Relaxed structures: P-3m1 ZrTe2(0001) on Fm-3m Cs2ZrCl6(110)

11 cells of ZrTe2(0001) on 2 of Cs2ZrCl6(110), with [5-4-10] along [001]; the film is strained by +2.9% and −3.5% in the plane and +0.4% along its normal. The learned potential PET-MAD placed the film on the substrate, for up to three pairs of terminations. DFT then relaxed up to 6 Å on each side of the interface, with the rest of the substrate held and the rest of the film rigid, and the same atoms of each slab alone.

The interface (60 Cl, 20 Cs, 44 Te and 32 Zr atoms), relaxed in r2SCAN+rVV10:
156
Lattice="0 10.3173 0 -14.5908 0 0 0 0 44.8" pbc="T T F"
Cl -9.098 0.005 6.773
Cl -1.802 0.005 6.773
Cl -12.799 10.313 6.769
Cl -5.503 10.313 6.769
Zr -7.297 0.001 8.418
Zr -0.002 0.001 8.418
Cl -7.296 2.478 8.497
Cl -0.001 2.478 8.497
Cl -7.3 7.84 8.496
Cl -0.004 7.84 8.496
Cs -10.942 2.443 8.602
Cs -3.646 2.443 8.602
Cs -10.941 7.871 8.589
Cs -3.645 7.871 8.589
Cl -12.881 10.316 10.25
Cl -9.013 10.315 10.251
Cl -5.585 10.316 10.25
Cl -1.718 10.315 10.251
Cl -12.675 5.163 10.39
Cl -9.211 5.152 10.392
Cl -5.38 5.163 10.39
Cl -1.916 5.152 10.392
Cs -14.589 2.556 12.14
Cs -7.294 2.556 12.14
Cs -14.587 7.764 12.14
Cs -7.292 7.764 12.14
Cl -10.95 2.687 12.181
Cl -3.654 2.687 12.181
Zr -10.943 5.16 12.168
Zr -3.647 5.16 12.168
Cl -10.942 7.633 12.178
Cl -3.647 7.633 12.178
Cl -12.693 5.159 13.912
Cl -9.193 5.159 13.912
Cl -5.397 5.159 13.912
Cl -1.898 5.159 13.912
Cl -12.841 0 14.06
Cl -9.045 0 14.06
Cl -5.546 0 14.06
Cl -1.75 0 14.06
Zr -7.295 0 15.809
Zr 0 0 15.809
Cl -7.295 2.475 15.809
Cl 0 2.475 15.809
Cs -10.943 2.579 15.809
Cs -3.648 2.579 15.809
Cs -10.943 7.738 15.809
Cs -3.648 7.738 15.809
Cl -7.295 7.843 15.809
Cl 0 7.843 15.809
Cl -12.841 0 17.559
Cl -9.045 0 17.559
Cl -5.546 0 17.559
Cl -1.75 0 17.559
Cl -12.693 5.159 17.707
Cl -9.193 5.159 17.707
Cl -5.397 5.159 17.707
Cl -1.898 5.159 17.707
Cs -0.006 2.58 19.447
Cs -7.305 2.567 19.463
Cl -10.946 2.687 19.458
Cl -3.658 2.689 19.452
Zr -10.944 5.159 19.457
Zr -3.65 5.16 19.453
Cl -10.948 7.63 19.456
Cl -3.652 7.631 19.453
Cs -7.302 7.745 19.461
Cs -0.003 7.747 19.453
Cl -1.769 0.019 21.244
Cl -12.686 5.159 21.228
Cl -9.217 5.16 21.237
Cl -5.394 5.162 21.224
Cl -1.921 5.158 21.231
Cl -12.889 0.011 21.287
Cl -9.054 10.303 21.31
Cl -5.59 10.312 21.285
Cl -0.057 7.854 23.045
Zr -0.061 0.018 23.064
Cs -10.97 2.482 23.074
Cl -7.335 2.47 23.077
Cs -3.692 2.532 23.059
Cl -0.037 2.494 23.055
Cs -10.986 7.827 23.07
Cl -7.302 7.83 23.087
Cs -3.672 7.808 23.062
Zr -7.309 10.306 23.102
Cl -5.476 0.023 24.719
Cl -1.898 0.025 24.677
Cl -12.873 10.312 24.74
Cl -9.103 10.29 24.768
Te -7.116 0.944 27.732
Te -3.127 1.856 27.685
Te -13.723 2.775 27.684
Te -9.748 3.716 27.681
Te -5.766 4.667 27.666
Te -1.782 5.612 27.667
Te -12.396 6.555 27.677
Te -8.426 7.499 27.669
Te -4.437 8.427 27.681
Te -0.441 9.364 27.731
Te -11.069 0.003 27.765
Zr -1.359 3.373 29.449
Zr -7.991 5.263 29.446
Zr -13.298 0.561 29.51
Zr -9.315 1.507 29.522
Zr -5.344 2.439 29.475
Zr -11.976 4.313 29.458
Zr -4.011 6.188 29.455
Zr -0.031 7.131 29.473
Zr -10.638 8.073 29.479
Zr -6.663 9.015 29.454
Zr -2.68 9.941 29.464
Te -4.903 0.217 31.24
Te -3.575 3.978 31.234
Te -14.196 4.902 31.233
Te -10.209 5.838 31.23
Te -6.232 6.784 31.222
Te -2.259 7.714 31.236
Te -0.945 1.169 31.252
Te -11.545 2.119 31.272
Te -7.551 3.067 31.257
Te -12.862 8.644 31.262
Te -8.874 9.587 31.261
Te -7.115 0.795 34.447
Te -3.136 1.733 34.447
Te -13.747 2.671 34.447
Te -9.768 3.609 34.447
Te -5.789 4.547 34.447
Te -1.809 5.485 34.447
Te -12.421 6.423 34.447
Te -8.441 7.361 34.447
Te -4.462 8.299 34.447
Te -0.483 9.237 34.447
Te -11.094 10.175 34.447
Zr -13.315 0.436 36.216
Zr -9.336 1.374 36.216
Zr -5.356 2.312 36.216
Zr -1.377 3.25 36.216
Zr -11.989 4.188 36.216
Zr -8.009 5.126 36.216
Zr -4.03 6.064 36.216
Zr -0.051 7.002 36.216
Zr -10.662 7.94 36.216
Zr -6.683 8.878 36.216
Zr -2.704 9.816 36.216
Te -4.925 0.094 37.992
Te -0.946 1.032 37.992
Te -11.557 1.97 37.992
Te -7.578 2.908 37.992
Te -3.599 3.846 37.992
Te -14.21 4.784 37.992
Te -10.231 5.722 37.992
Te -6.251 6.66 37.992
Te -2.272 7.598 37.992
Te -12.884 8.536 37.992
Te -8.904 9.474 37.992

The strained slab of P-3m1 ZrTe2(0001) alone (44 Te and 22 Zr atoms), relaxed in r2SCAN+rVV10:
66
Lattice="0 10.3173 0 -14.5908 0 0 0 0 24" pbc="T T F"
Te -7.109 0.926 6.83
Te -3.13 1.863 6.831
Te -13.741 2.802 6.831
Te -9.762 3.74 6.83
Te -5.783 4.677 6.83
Te -1.802 5.617 6.83
Te -12.414 6.554 6.83
Te -8.436 7.492 6.831
Te -4.456 8.431 6.83
Te -0.476 9.367 6.831
Te -11.088 10.306 6.831
Zr -13.309 0.567 8.605
Zr -9.33 1.504 8.604
Zr -5.349 2.439 8.603
Zr -1.372 3.38 8.603
Zr -11.982 4.317 8.604
Zr -8.002 5.254 8.605
Zr -4.024 6.193 8.602
Zr -0.04 7.131 8.604
Zr -10.654 8.07 8.605
Zr -6.676 9.007 8.604
Zr -2.695 9.942 8.604
Te -4.914 0.228 10.374
Te -0.937 1.167 10.373
Te -11.547 2.107 10.375
Te -7.569 3.042 10.374
Te -3.588 3.979 10.374
Te -14.202 4.917 10.373
Te -10.222 5.856 10.375
Te -6.242 6.795 10.374
Te -2.261 7.731 10.373
Te -12.874 8.67 10.374
Te -8.895 9.608 10.375
Te -7.129 0.799 13.624
Te -3.149 1.737 13.624
Te -13.761 2.675 13.624
Te -9.782 3.613 13.624
Te -5.802 4.551 13.624
Te -1.823 5.488 13.624
Te -12.434 6.426 13.624
Te -8.455 7.364 13.624
Te -4.476 8.302 13.624
Te -0.496 9.24 13.624
Te -11.108 10.178 13.624
Zr -13.329 0.44 15.394
Zr -9.349 1.377 15.394
Zr -5.37 2.316 15.394
Zr -1.391 3.253 15.394
Zr -12.002 4.191 15.394
Zr -8.023 5.129 15.394
Zr -4.044 6.067 15.394
Zr -0.064 7.005 15.394
Zr -10.676 7.943 15.394
Zr -6.697 8.881 15.394
Zr -2.717 9.819 15.394
Te -4.939 0.098 17.17
Te -0.959 1.036 17.17
Te -11.571 1.974 17.17
Te -7.592 2.912 17.17
Te -3.612 3.849 17.17
Te -14.224 4.787 17.17
Te -10.244 5.725 17.17
Te -6.265 6.663 17.17
Te -2.286 7.601 17.17
Te -12.897 8.539 17.17
Te -8.918 9.477 17.17
